Relaxed structures from a DFT study of one NH3 molecule in amorphous Si4O5N2

They can include metastable forms, forms that only their symmetry keeps from distorting, and reference structures, such as a clean host or a free molecule. Many lattices were held, and may come from another functional. Learned potentials proposed many of the starting structures, and made any amorphous part.

A cell of the film with one added NH3 (3 H, 21 N, 50 O and 40 Si atoms), relaxed in r2SCAN+rVV10:
114
Lattice="11.5754 -0.0399 0.2041 -0.0436 11.2367 -0.0769 0.205 -0.0752 11.602" pbc="T T T"
Si 11.512 6.346 0.244
N 1.139 5.162 0.252
O 4.795 6.001 0.345
O 0.706 7.816 0.318
O 3.232 8.786 0.311
O 8.928 8.045 0.423
O 8.943 1.262 0.527
H 8.855 4.098 0.563
Si 10.418 0.552 0.687
O 6.33 1.002 1.03
Si 1.989 8.313 1.225
O 6.09 8.787 1.361
N 10.352 6.086 1.517
N 8.788 4.04 1.582
Si 2.443 0.092 1.772
H 8.498 3.086 1.809
Si 4.12 6.01 1.834
H 8.052 4.686 1.878
Si 1.765 5.38 1.911
Si 9.481 7.533 1.863
O 11.135 3.09 2.019
N 2.626 6.892 1.96
N 1.511 9.816 2.013
O 3.983 11.085 2.035
N 3.235 4.477 2.185
N 10.999 0.375 2.302
Si 5.32 0.822 2.303
O 10.487 8.744 2.383
N 1.936 1.64 2.453
Si 10.497 4.577 2.497
Si 6.426 7.859 2.648
Si 0.208 1.882 2.685
O 4.676 2.256 2.721
O 5.348 6.621 2.729
Si 11.466 10.002 2.735
N 8.103 7.314 2.873
Si 3.184 2.893 2.962
N 0.519 5.248 3.054
O 6.195 0.136 3.458
O 9.683 4.295 3.929
N 6.515 8.74 4.14
O 11.554 10.101 4.352
N 11.441 2.293 4.534
Si 8.053 8 4.476
N 2.753 3.069 4.62
O 9.104 9.202 4.623
Si 6.243 10.341 4.624
Si 0.49 5.801 4.669
O 8.685 1.963 4.839
Si 9.903 3.051 4.939
Si 1.13 2.998 5.268
O 10.593 6.489 5.275
Si 10.331 9.929 5.366
N 1.339 7.082 5.472
O 0.674 4.514 5.647
O 4.96 10.401 5.602
O 7.388 10.998 5.579
O 8.078 6.968 5.715
Si 8.553 0.835 6.028
O 9.989 0.097 6.073
O 4.546 1.669 6.121
Si 3.315 2.696 6.213
Si 11.338 7.466 6.365
O 9.866 3.51 6.505
O 10.727 8.934 6.547
N 1.69 2.283 6.731
Si 4.806 0.261 6.849
Si 1.877 7.169 7.103
O 2.597 8.601 7.192
O 3.812 3.817 7.274
Si 7.996 6.652 7.294
N 8.425 1.515 7.592
O 7.206 5.266 7.566
O 3.439 11.044 7.557
O 2.821 6.077 7.75
N 0.28 7.217 7.78
O 5.993 0.39 7.949
Si 9.568 2.776 7.933
O 7.113 7.858 7.886
O 9.39 6.573 8.115
Si 3.416 9.55 8.148
Si 1.036 2.43 8.312
O 4.947 9.058 8.322
O 6.321 2.941 8.435
Si 2.998 4.63 8.415
O 10.981 2.276 8.52
Si 7.009 1.474 8.557
Si 7.219 4.231 8.813
Si 5.893 7.918 8.916
O 8.782 3.747 8.999
N 1.542 3.914 9.038
Si 10.566 7.2 9.089
O 1.667 1.225 9.231
O 5.04 6.586 9.179
O 9.881 8.599 9.641
O 2.797 9.605 9.617
N 3.674 4.652 10.004
O 7.353 1.286 10.133
O 6.573 4.816 10.186
Si 5.08 5.492 10.393
O 10.998 6.313 10.392
O 6.521 8.106 10.395
Si 2.169 4.112 10.678
Si 1.724 1.269 10.849
Si 9.339 9.238 11.042
Si 3.534 10.025 10.983
O 5.157 10.254 10.983
N 7.873 10.163 11.225
O 2.372 2.665 11.357
O 11.728 1.297 11.469
Si 6.411 9.302 11.451
N 2.655 0.092 11.64
Si 7.726 0.608 11.55
O 10.503 10.235 11.561

A cell of the film with one added NH3 (3 H, 21 N, 50 O and 40 Si atoms), relaxed in r2SCAN+rVV10:
114
Lattice="11.5754 -0.0399 0.2041 -0.0436 11.2367 -0.0769 0.205 -0.0752 11.602" pbc="T T T"
N 2.505 0.191 0.117
Si 0.217 6.409 0.306
O 9.181 8.008 0.342
O 4.964 5.72 0.426
O 3.3 8.854 0.395
O 9.012 1.264 0.549
N 1.35 5.159 0.471
Si 10.492 0.593 0.762
O 0.843 7.811 0.807
O 6.353 1.069 0.927
O 6.148 8.489 0.919
Si 2.213 8.366 1.48
N 10.412 5.998 1.551
Si 9.599 7.542 1.849
Si 2.539 0.137 1.852
Si 4.319 5.923 1.918
O 4.1 11.137 2.044
O 11.242 3.17 2.077
Si 1.982 5.44 2.111
N 2.901 6.911 2.09
N 1.651 9.876 2.203
Si 5.415 0.917 2.254
N 11.092 0.387 2.371
N 3.383 4.482 2.366
Si 6.494 7.884 2.381
O 10.524 8.788 2.418
N 2.021 1.679 2.525
Si 0.291 1.91 2.729
Si 10.824 4.671 2.672
O 5.557 6.591 2.708
N 8.147 7.404 2.686
O 4.747 2.292 2.785
Si 11.552 10.004 2.837
Si 3.26 2.901 3.089
N 0.683 5.362 3.2
O 6.369 0.294 3.374
O 9.703 4.261 3.811
N 6.508 8.89 3.816
Si 7.931 8.005 4.274
O 11.531 9.981 4.452
Si 6.25 10.432 4.473
N 11.477 2.306 4.563
N 2.759 3.071 4.725
O 8.742 1.888 4.771
O 9.076 8.983 4.772
Si 9.908 3.028 4.874
Si 0.623 5.919 4.858
O 7.545 6.746 5.212
Si 1.12 3.034 5.35
O 10.632 6.472 5.288
O 4.935 10.566 5.411
N 1.684 6.98 5.48
Si 10.32 9.763 5.472
O 7.402 10.925 5.51
O 0.585 4.512 5.712
Si 8.567 0.764 5.956
O 9.967 -0.021 6.083
O 4.531 1.776 6.349
Si 3.286 2.792 6.346
O 9.797 3.494 6.438
Si 10.43 7.199 6.722
O 10.639 8.808 6.697
Si 4.736 0.242 6.809
N 1.662 2.351 6.84
Si 7.501 6.4 6.768
O 7.088 4.878 7.133
Si 1.583 7.195 7.102
O 3.678 4.051 7.302
O 8.963 6.802 7.334
O 3.306 11.004 7.392
N 8.364 1.478 7.506
O 6.409 7.285 7.512
O 1.933 8.738 7.493
O 5.954 0.228 7.915
Si 9.499 2.741 7.851
N 11.505 6.815 7.977
O 4.622 8.938 8.01
O 2.575 6.307 8.052
Si 3.127 9.569 8.105
Si 0.98 2.483 8.406
Si 6.979 1.325 8.518
O 10.907 2.339 8.533
O 6.191 2.756 8.498
Si 2.841 4.794 8.489
Si 7.027 4.118 8.566
Si 5.625 7.933 8.732
O 8.627 3.736 8.849
N 1.472 3.951 9.183
O 1.625 1.259 9.304
H 9.266 5.196 9.442
Si 10.751 7.168 9.435
H 8.413 6.61 9.661
O 4.781 6.997 9.724
O 10.071 8.65 9.659
O 2.831 9.74 9.664
O 6.449 5.029 9.776
O 6.778 8.463 9.767
N 9.293 6.135 9.88
N 3.654 4.705 10.013
O 7.455 1.152 10.06
Si 5.02 5.563 10.432
O 11.703 6.589 10.577
Si 2.231 4.125 10.783
Si 1.781 1.296 10.921
H 9.303 6.001 10.897
O 5.221 10.229 10.877
Si 3.59 10.06 11.024
Si 9.496 9.293 11.063
Si 6.528 9.287 11.15
N 8.001 10.151 11.277
O 0.226 1.424 11.387
O 2.494 2.668 11.407
Si 7.812 0.613 11.547
O 10.641 10.285 11.599

A cell of the film with one added NH3 (3 H, 21 N, 50 O and 40 Si atoms), relaxed in r2SCAN+rVV10:
114
Lattice="11.5754 -0.0399 0.2041 -0.0436 11.2367 -0.0769 0.205 -0.0752 11.602" pbc="T T T"
N 1.14 5.108 0.271
O 4.752 6.137 0.259
Si 11.496 6.27 0.263
O 3.21 8.754 0.286
O 0.694 7.717 0.42
O 8.943 8.002 0.43
O 8.933 1.242 0.542
Si 10.396 0.532 0.697
O 6.298 0.983 1.011
H 5.75 3.681 1.331
Si 2.037 8.223 1.258
O 6.109 8.858 1.374
H 6.725 5.006 1.488
N 10.276 5.949 1.521
Si 2.413 0.035 1.77
Si 4.318 5.837 1.825
N 5.907 4.53 1.877
Si 1.857 5.378 1.896
Si 9.456 7.472 1.879
O 11.113 3.118 2.026
N 2.739 6.821 1.952
N 1.508 9.752 2.017
O 3.958 11.035 2.028
N 3.229 4.381 2.151
N 10.982 0.339 2.311
Si 5.299 0.764 2.289
N 1.9 1.591 2.449
O 10.493 8.661 2.408
Si 10.72 4.635 2.598
Si 0.176 1.858 2.674
O 4.64 2.187 2.727
Si 6.405 7.933 2.672
Si 11.462 9.945 2.732
H 6.153 4.225 2.821
O 5.285 6.78 2.781
Si 3.144 2.83 2.948
N 8.076 7.335 2.886
N 0.616 5.298 3.092
O 6.189 0.125 3.454
O 9.643 4.286 3.8
N 6.522 8.774 4.177
O 11.557 10.081 4.35
N 11.416 2.326 4.514
Si 8.051 8.024 4.482
N 2.732 3.035 4.607
O 9.101 9.229 4.615
Si 6.24 10.366 4.646
Si 0.555 5.829 4.72
O 8.66 1.98 4.814
Si 9.865 3.075 4.884
Si 1.116 2.986 5.268
O 10.628 6.473 5.29
Si 10.329 9.942 5.362
N 1.356 7.121 5.505
O 4.953 10.434 5.616
O 7.384 11.028 5.591
O 0.71 4.516 5.659
O 8.107 6.99 5.72
O 9.993 0.124 6.049
Si 8.554 0.862 6.017
O 4.557 1.701 6.13
Si 3.301 2.698 6.205
O 9.835 3.567 6.443
Si 11.336 7.481 6.385
O 10.704 8.942 6.548
N 1.683 2.268 6.728
Si 4.816 0.295 6.864
Si 1.883 7.211 7.135
O 3.781 3.849 7.242
O 2.619 8.633 7.186
Si 8.008 6.677 7.299
N 8.425 1.56 7.569
O 7.193 5.302 7.559
O 3.45 11.087 7.58
O 2.8 6.1 7.779
N 0.282 7.251 7.802
Si 9.557 2.835 7.887
O 7.146 7.897 7.895
O 6.008 0.418 7.954
O 9.404 6.57 8.115
Si 3.433 9.582 8.147
Si 1.022 2.427 8.305
O 4.967 9.1 8.313
O 6.325 2.967 8.445
Si 2.983 4.639 8.41
O 10.968 2.323 8.462
Si 7.024 1.504 8.558
Si 7.215 4.267 8.809
Si 5.901 7.945 8.899
O 8.782 3.795 8.961
N 1.544 3.9 9.038
O 5.042 6.605 9.102
Si 10.567 7.193 9.109
O 1.607 1.204 9.231
O 2.79 9.6 9.604
O 9.871 8.583 9.659
N 3.674 4.661 9.991
O 7.367 1.295 10.131
O 6.559 4.856 10.175
Si 5.064 5.549 10.347
O 11.005 6.298 10.406
O 6.493 8.103 10.398
Si 2.183 4.089 10.677
Si 1.701 1.245 10.849
Si 3.511 10.001 10.983
O 5.133 10.252 10.978
Si 9.329 9.214 11.062
N 7.868 10.154 11.212
O 2.397 2.63 11.329
Si 6.395 9.311 11.445
Si 7.727 0.604 11.55
O 11.715 1.292 11.501
N 2.619 0.057 11.642
O 10.497 10.207 11.583

A cell of the film with one added NH3 (3 H, 21 N, 50 O and 40 Si atoms), relaxed in r2SCAN+rVV10:
114
Lattice="11.5754 -0.0399 0.2041 -0.0436 11.2367 -0.0769 0.205 -0.0752 11.602" pbc="T T T"
N 1.115 5.133 0.294
O 4.873 6.045 0.35
Si 11.456 6.274 0.265
O 3.172 8.76 0.262
O 0.64 7.743 0.383
O 8.931 7.984 0.441
O 8.927 1.24 0.526
Si 10.389 0.537 0.691
O 6.288 0.968 0.996
Si 1.957 8.297 1.211
O 6.048 8.749 1.369
N 10.27 5.955 1.539
Si 2.406 0.081 1.745
Si 4.154 6.019 1.808
Si 1.817 5.404 1.899
N 2.66 6.904 1.943
Si 9.444 7.465 1.89
O 11.109 3.128 2.031
N 1.473 9.8 1.983
O 3.943 11.072 2.022
N 3.267 4.48 2.126
N 10.97 0.365 2.312
Si 5.292 0.799 2.272
N 1.902 1.636 2.416
O 10.472 8.673 2.406
Si 10.708 4.636 2.61
Si 0.18 1.878 2.686
O 4.655 2.242 2.687
Si 6.407 7.848 2.669
Si 11.431 9.97 2.723
O 5.332 6.601 2.782
Si 3.156 2.885 2.895
N 8.074 7.311 2.9
N 0.61 5.309 3.103
O 6.16 0.123 3.439
O 9.659 4.287 3.825
N 6.489 8.739 4.158
O 11.547 10.058 4.339
N 11.447 2.322 4.534
N 2.733 3.106 4.532
H 5.572 3.545 4.481
Si 8.029 8.002 4.491
O 9.086 9.193 4.638
Si 6.218 10.351 4.622
Si 0.538 5.814 4.742
O 8.676 1.977 4.808
Si 9.892 3.066 4.896
H 4.88 4.966 4.949
Si 1.185 2.978 5.285
N 5.136 4.029 5.27
O 10.617 6.476 5.301
Si 10.325 9.92 5.358
N 1.353 7.098 5.529
O 7.384 11.015 5.547
O 4.943 10.422 5.607
O 0.69 4.5 5.659
O 8.069 6.949 5.716
O 9.994 0.107 6.022
Si 8.557 0.844 5.995
H 5.845 4.152 5.999
O 4.592 1.699 6.115
Si 3.566 2.953 6.076
O 9.812 3.573 6.444
Si 11.331 7.475 6.399
O 10.713 8.94 6.556
N 1.859 2.374 6.716
Si 4.798 0.301 6.846
Si 1.867 7.21 7.165
O 2.581 8.644 7.183
Si 7.991 6.642 7.298
O 3.856 3.895 7.393
N 8.455 1.521 7.561
O 7.199 5.247 7.557
O 3.452 11.077 7.576
O 2.804 6.134 7.838
N 0.262 7.241 7.819
O 6.016 0.383 7.925
Si 9.599 2.8 7.876
O 7.105 7.847 7.882
O 9.382 6.562 8.12
Si 3.42 9.578 8.139
Si 1.115 2.465 8.251
O 4.934 9.043 8.323
O 11.048 2.317 8.377
O 6.359 2.926 8.418
Si 7.043 1.453 8.537
Si 2.992 4.676 8.491
Si 7.249 4.213 8.822
Si 5.886 7.909 8.916
O 8.818 3.749 8.965
N 1.544 3.934 9.076
Si 10.541 7.184 9.118
O 1.655 1.242 9.213
O 5.061 6.558 9.17
O 2.774 9.613 9.595
O 9.853 8.575 9.674
O 7.374 1.238 10.108
N 3.661 4.687 10.085
O 6.583 4.794 10.18
Si 5.106 5.489 10.408
O 10.966 6.276 10.409
O 6.513 8.097 10.394
Si 2.161 4.097 10.714
Si 1.696 1.26 10.826
Si 3.507 10.015 10.965
O 5.131 10.223 10.989
Si 9.32 9.203 11.084
N 7.858 10.132 11.266
O 2.353 2.642 11.37
O 11.706 1.269 11.467
Si 6.389 9.281 11.464
N 2.63 0.08 11.619
Si 7.718 0.593 11.551
O 10.487 10.196 11.606

A cell of the film with one added NH3 (3 H, 21 N, 50 O and 40 Si atoms), relaxed in r2SCAN+rVV10:
114
Lattice="11.5754 -0.0399 0.2041 -0.0436 11.2367 -0.0769 0.205 -0.0752 11.602" pbc="T T T"
N 1.268 5.007 0.139
O 4.873 6.042 0.126
O 3.341 8.656 0.162
O 0.822 7.617 0.288
O 9.066 7.906 0.298
O 9.061 1.142 0.41
Si 10.524 0.432 0.565
O 6.43 0.863 0.885
H 6.522 4.427 0.862
Si 2.165 8.122 1.129
O 6.248 8.785 1.242
N 10.403 5.851 1.39
Si 2.492 11.169 1.56
Si 4.456 5.742 1.697
Si 9.579 7.371 1.745
N 6.071 4.461 1.78
Si 1.988 5.276 1.763
N 2.865 6.72 1.823
O 11.238 3.016 1.893
N 1.632 9.651 1.886
O 4.081 10.931 1.899
H 5.822 3.502 2.044
N 3.364 4.281 2.02
N 11.107 0.238 2.179
Si 5.426 0.651 2.156
N 2.025 1.491 2.314
O 10.616 8.56 2.276
H 6.772 4.802 2.441
Si 0.01 9.883 2.397
Si 0.3 1.758 2.541
Si 10.847 4.534 2.465
Si 6.531 7.854 2.539
O 4.766 2.081 2.59
O 5.392 6.723 2.647
Si 3.266 2.728 2.815
N 8.197 7.235 2.755
N 0.745 5.193 2.959
O 6.308 0.031 3.335
O 9.768 4.186 3.667
N 6.653 8.684 4.048
O 0.108 10.022 4.015
N 11.541 2.227 4.382
Si 8.177 7.928 4.352
N 2.858 2.929 4.474
O 9.229 9.13 4.484
Si 6.366 10.271 4.525
Si 0.684 5.728 4.586
O 8.788 1.879 4.687
Si 9.991 2.976 4.753
Si 1.242 2.884 5.136
O 10.756 6.37 5.157
Si 10.456 9.842 5.233
N 1.484 7.021 5.371
O 0.84 4.415 5.527
O 5.081 10.332 5.497
O 7.511 10.931 5.469
O 8.232 6.894 5.59
O 10.12 0.022 5.925
Si 8.683 0.763 5.892
O 4.683 1.598 6.003
Si 3.428 2.596 6.073
O 9.961 3.47 6.312
Si 11.464 7.379 6.252
O 10.831 8.838 6.417
N 1.809 2.167 6.596
Si 4.942 0.196 6.742
Si 2.013 7.112 7
O 2.747 8.536 7.05
O 3.906 3.75 7.107
Si 8.138 6.582 7.17
N 8.553 1.463 7.444
O 7.319 5.211 7.436
O 3.577 10.987 7.46
O 2.931 6.002 7.644
N 0.414 7.15 7.668
O 6.135 0.322 7.831
Si 9.684 2.739 7.758
O 7.281 7.804 7.77
O 9.537 6.471 7.98
Si 3.56 9.479 8.018
Si 1.148 2.327 8.173
O 5.094 8.996 8.181
O 11.094 2.226 8.332
O 6.452 2.873 8.312
Si 3.109 4.54 8.275
Si 7.15 1.41 8.431
Si 7.342 4.171 8.682
O 8.91 3.7 8.833
Si 6.031 7.846 8.768
N 1.671 3.801 8.905
O 5.177 6.501 8.965
Si 10.7 7.093 8.977
O 1.731 1.104 9.099
O 10.004 8.482 9.526
O 2.916 9.487 9.475
N 3.8 4.563 9.856
O 7.491 1.208 10.006
O 6.685 4.753 10.054
Si 5.187 5.452 10.216
O 11.135 6.198 10.274
O 6.614 8.002 10.271
Si 2.31 3.989 10.543
Si 1.828 1.145 10.717
O 5.258 10.155 10.841
Si 9.458 9.115 10.926
Si 3.638 9.898 10.851
N 7.998 10.058 11.061
O 0.269 1.233 11.168
O 2.526 2.529 11.194
Si 6.525 9.22 11.307
Si 7.856 0.505 11.416
O 10.625 10.107 11.45
N 2.745 -0.044 11.508
Si 0.255 6.135 11.531

A cell of the film with one added NH3 (3 H, 21 N, 50 O and 40 Si atoms), relaxed in r2SCAN+rVV10:
114
Lattice="11.5754 -0.0399 0.2041 -0.0436 11.2367 -0.0769 0.205 -0.0752 11.602" pbc="T T T"
N 2.422 0.217 0.044
O 10.359 10.3 0.174
N 1.161 5.189 0.308
Si 11.49 6.323 0.27
O 3.179 8.829 0.31
O 4.785 6.104 0.363
O 0.66 7.802 0.383
O 8.979 8.155 0.417
O 8.938 1.302 0.531
Si 10.394 0.597 0.76
O 6.287 1.08 1.019
Si 1.955 8.364 1.247
O 6.048 8.815 1.409
N 10.284 6.046 1.525
Si 2.408 0.162 1.781
Si 9.463 7.591 1.846
Si 1.827 5.46 1.929
Si 4.153 6.086 1.864
O 11.102 3.221 2.039
N 2.652 6.97 1.992
N 1.476 9.879 2.019
O 3.947 11.158 2.042
N 3.268 4.544 2.207
Si 5.301 0.88 2.304
N 10.974 0.466 2.373
N 1.91 1.727 2.46
O 10.508 8.735 2.472
Si 10.691 4.735 2.608
Si 0.182 1.979 2.698
Si 6.438 7.902 2.687
O 4.661 2.302 2.765
O 5.365 6.661 2.784
Si 11.434 10.055 2.759
N 8.115 7.396 2.895
Si 3.183 2.96 2.981
N 0.601 5.374 3.119
O 6.176 0.16 3.439
O 9.633 4.39 3.821
N 6.525 8.787 4.18
O 11.547 10.181 4.38
N 11.417 2.438 4.536
Si 8.068 8.055 4.501
N 2.732 3.155 4.635
Si 6.241 10.393 4.622
Si 0.548 5.926 4.738
O 9.11 9.256 4.708
O 8.676 2.05 4.806
Si 9.856 3.171 4.888
Si 1.114 3.099 5.287
O 10.642 6.605 5.309
Si 10.338 10.011 5.407
N 1.388 7.204 5.51
O 4.964 10.451 5.611
O 7.38 11.091 5.561
O 0.69 4.619 5.692
O 8.092 7.014 5.737
Si 8.534 0.938 6.001
O 9.964 0.18 6.106
O 4.519 1.713 6.082
Si 3.299 2.747 6.218
O 9.804 3.669 6.445
Si 11.38 7.577 6.416
O 10.784 9.054 6.615
N 1.668 2.351 6.737
Si 4.809 0.327 6.838
Si 1.925 7.222 7.141
O 2.673 8.633 7.244
O 3.821 3.817 7.318
Si 8.021 6.692 7.314
N 8.391 1.652 7.552
O 7.17 5.339 7.58
O 3.456 11.107 7.569
O 2.854 6.088 7.724
N 0.324 7.255 7.813
O 5.999 0.485 7.928
Si 9.528 2.927 7.877
O 7.189 7.914 7.957
O 9.44 6.545 8.088
Si 3.481 9.616 8.175
Si 1.006 2.509 8.313
O 5.023 9.157 8.346
Si 3.013 4.664 8.438
O 10.944 2.405 8.457
O 6.294 3.025 8.499
Si 6.998 1.568 8.563
H 9.186 10.641 8.569
Si 7.194 4.323 8.844
O 8.763 3.851 8.984
Si 5.936 7.992 8.956
N 1.551 3.964 9.06
Si 10.605 7.115 9.117
H 10.723 10.603 9.084
O 1.562 1.266 9.235
O 5.023 6.69 9.198
N 9.773 10.835 9.381
H 9.803 0.611 9.589
O 2.83 9.678 9.626
O 9.951 8.466 9.714
N 3.674 4.727 10.031
O 7.385 1.308 10.117
O 6.561 4.927 10.204
Si 5.072 5.595 10.415
O 11.06 6.196 10.386
O 6.535 8.157 10.444
Si 2.179 4.16 10.703
Si 1.685 1.311 10.857
Si 9.4 9.39 10.973
Si 3.534 10.081 11.014
O 5.154 10.287 11.039
O 2.371 2.696 11.343
N 7.863 10.216 11.312
O 11.7 1.34 11.514
Si 6.425 9.345 11.513
Si 7.71 0.664 11.578

A cell of the film with one added NH3 (3 H, 21 N, 50 O and 40 Si atoms), relaxed in r2SCAN+rVV10:
114
Lattice="11.6314 -0.2561 0.1706 -0.2457 10.8403 -0.216 0.1691 -0.2202 11.2723" pbc="T T T"
Si 8.255 3.288 0.117
O 3.562 6.292 0.155
O 6.817 9.904 0.203
N 11.216 9.055 0.439
N 8.329 8.069 0.647
O 5.242 0.996 0.839
O 2.028 8.16 0.832
O 7.925 4.709 0.873
O 10.821 0.737 0.97
O 5.418 4.925 1.079
N 2.612 1.88 1.256
O 8.931 2.376 1.288
Si 9.838 8.46 1.326
Si 3.027 7.062 1.491
Si 0.621 8.66 1.485
Si 7.596 9.437 1.585
O 0.078 3.077 1.835
Si 4.09 1.361 1.925
Si 10.351 1.892 1.967
Si 6.776 4.987 1.956
N 10.868 7.409 2.212
Si 1.535 2.596 2.426
O 4.301 7.565 2.393
N 9.081 9.689 2.366
O 2.087 6.296 2.54
O 6.73 6.457 2.635
O 6.442 9.646 2.686
O 4.554 2.629 2.804
N 1.076 9.542 2.844
O 3.769 0.125 2.973
O 6.837 3.861 3.106
O 2.041 3.879 3.297
Si 5.373 6.904 3.424
O 6.602 1.33 3.623
N 1.394 1.365 3.607
N 10.161 1.364 3.579
Si 2.334 -0.077 3.715
Si 5.856 2.744 3.734
O 11.462 5.162 3.675
Si 1.455 5.321 3.657
Si 10.686 6.596 3.696
Si 9.593 -0.237 4.001
O 4.706 5.585 4.136
Si 6.71 -0.175 4.156
O 9.146 6.351 4.176
Si 0.33 9.399 4.412
Si 11.54 1.109 4.625
O 5.908 7.851 4.615
N -0.1 7.798 4.721
N 10.736 10.31 4.761
N 7.942 10.56 4.793
O 5.232 10.305 4.909
N 1.798 10.101 5.136
O 1.72 5.848 5.2
N 5.412 3.185 5.323
Si 5.397 4.916 5.466
O 6.893 5.53 5.478
Si 8.464 5.786 5.547
O 0.112 2.315 5.737
Si 5.28 8.875 5.669
O 9.13 4.354 5.87
Si 0.767 6.96 5.935
O 3.785 8.433 5.964
O 9.079 1.867 6.388
Si 8.157 0.568 6.515
Si 2.502 9.29 6.468
O 6.7 1.228 6.736
Si 5.39 2.201 6.748
O 4.629 5.407 6.778
O 8.763 6.8 6.781
O 1.521 8.052 6.869
O 4.229 1.093 7.081
Si 9.056 3.322 7.098
O 11.3 6.094 7.108
O 6.088 8.979 7.051
Si 11.521 1.967 7.509
N 8.284 10.459 7.699
O 11.11 0.398 7.804
Si 10.033 6.878 7.791
O 2.943 9.964 7.905
N 10.478 3.251 7.988
H 3.231 7.023 7.958
O 10.281 8.483 8.001
O 1.276 2.581 8.091
N 5.303 3.24 8.057
O 7.885 3.734 8.159
Si 9.902 10.083 8.235
Si 4.489 4.87 8.332
Si 6.835 9.72 8.298
Si 4.237 0.315 8.534
H 4.706 7.468 8.511
O 2.943 4.504 8.68
N 3.94 6.807 8.662
Si 6.559 3.557 9.132
O 9.822 5.852 9.067
N 5.868 -0.083 9.213
Si 1.641 3.742 9.176
O 7.365 8.466 9.218
Si 10.49 4.349 9.308
O 0.43 4.783 9.493
N 5.681 4.982 9.637
H 3.518 6.991 9.576
O 10.143 10.272 9.823
N 3.951 1.229 9.972
O 9.625 3.557 10.428
O 1.391 0.326 10.489
Si 5.672 1.109 10.525
N 6.963 2.439 10.462
O 1.87 2.964 10.555
Si 2.491 1.504 10.847
Si 7.257 8.179 10.796
Si 11.323 10.35 10.942
Si 5.3 5.71 11.107
O 6.051 7.157 11.116

A cell of the film with one added NH3 (3 H, 21 N, 50 O and 40 Si atoms), relaxed in r2SCAN+rVV10:
114
Lattice="11.6314 -0.2561 0.1706 -0.2457 10.8403 -0.216 0.1691 -0.2202 11.2723" pbc="T T T"
O 3.534 6.36 0.083
Si 8.219 3.267 0.157
O 6.801 9.908 0.168
N 11.189 9.099 0.497
N 8.321 8.094 0.643
O 7.884 4.724 0.836
O 1.981 8.182 0.832
O 10.657 0.772 0.877
O 5.241 0.998 0.859
O 5.373 4.963 1.022
N 2.618 1.871 1.254
O 8.857 2.411 1.387
Si 3.001 7.074 1.447
Si 9.806 8.477 1.371
Si 0.597 8.672 1.532
Si 7.571 9.469 1.563
O 0.069 3.025 1.795
Si 4.088 1.358 1.946
Si 6.726 5.023 1.911
Si 10.307 1.891 1.968
N 10.837 7.424 2.244
Si 1.524 2.572 2.413
O 4.26 7.55 2.39
N 9.047 9.7 2.377
O 2.056 6.254 2.451
O 6.692 6.487 2.598
O 6.412 9.743 2.642
O 4.529 2.619 2.85
N 1.072 9.536 2.88
O 3.764 0.114 2.978
O 6.775 3.927 3.09
O 2.013 3.866 3.264
Si 5.36 6.935 3.426
N 10.172 1.345 3.574
N 1.396 1.351 3.604
Si 1.433 5.315 3.604
Si 2.338 -0.089 3.737
O 6.622 1.405 3.672
O 11.436 5.165 3.662
Si 10.661 6.603 3.739
Si 5.839 2.801 3.761
Si 9.592 -0.244 4.014
Si 6.71 -0.123 4.146
O 4.732 5.646 4.226
O 9.135 6.394 4.27
Si 0.334 9.391 4.455
Si 11.545 1.102 4.624
O 5.943 7.918 4.559
N -0.073 7.782 4.731
N 10.737 10.309 4.776
N 7.938 10.557 4.783
O 5.227 10.344 4.887
O 1.761 5.835 5.13
N 1.811 10.097 5.16
N 5.427 3.241 5.37
Si 5.426 4.988 5.56
O 6.902 5.636 5.638
Si 5.319 8.913 5.647
O 0.127 2.339 5.713
Si 8.507 5.848 5.692
O 9.088 4.347 5.871
Si 0.806 6.909 5.913
O 3.837 8.44 5.948
O 9.086 1.872 6.338
Si 8.175 0.57 6.498
Si 2.542 9.255 6.464
O 6.711 1.212 6.705
Si 5.394 2.138 6.714
O 1.564 8.013 6.833
O 4.608 5.394 6.902
O 8.918 6.758 6.941
O 6.159 9.032 7.001
O 4.228 1.038 7.06
Si 9.054 3.309 7.084
O 11.375 5.991 7.082
Si 11.558 1.998 7.487
O 10.299 8.585 7.724
O 11.169 0.445 7.812
N 8.553 -0.316 7.921
O 2.941 9.929 7.917
O 1.327 2.67 8.034
N 10.466 3.212 7.993
Si 10.269 6.895 7.959
N 5.297 3.085 8.099
O 7.857 3.664 8.152
Si 9.94 10.102 8.154
Si 4.489 4.585 8.308
Si 6.877 9.732 8.279
Si 4.25 0.269 8.532
O 2.932 4.656 8.729
H 0.771 8.125 8.688
O 9.749 5.711 9.077
N 0.055 7.539 9.123
N 5.886 -0.093 9.206
Si 6.568 3.517 9.152
Si 1.652 3.777 9.178
O 7.433 8.492 9.194
Si 10.438 4.262 9.335
H 0.512 6.67 9.414
O 0.389 4.734 9.543
N 5.602 4.949 9.582
O 10.191 10.156 9.76
N 3.95 1.176 9.975
H 11.377 7.76 10.15
O 1.352 0.355 10.515
Si 5.666 1.07 10.536
N 6.936 2.427 10.492
O 1.942 2.97 10.523
O 9.621 3.429 10.463
Si 2.502 1.491 10.848
Si 7.27 8.185 10.76
Si 11.279 10.371 10.94
Si 5.25 5.743 11.037
O 6.084 7.136 11.038
